Relaxed crystal structures

Y7FeGe (Immm), relaxed in PBE:
{"group": "Immm", "cell": {"a": 9.788, "b": 9.8, "c": 10.523}, "sites": [["Y", "8n", 0.2889, 0.185, 0], ["Y", "8m", 0.3163, 0, 0.3126], ["Y", "8l", 0, 0.2088, 0.2542], ["Fe", "4j", 0.5, 0, 0.1031], ["Ge", "4g", 0, 0.3217, 0], ["Y", "2c", 0.5, 0.5, 0], ["Y", "2a", 0, 0, 0]]}
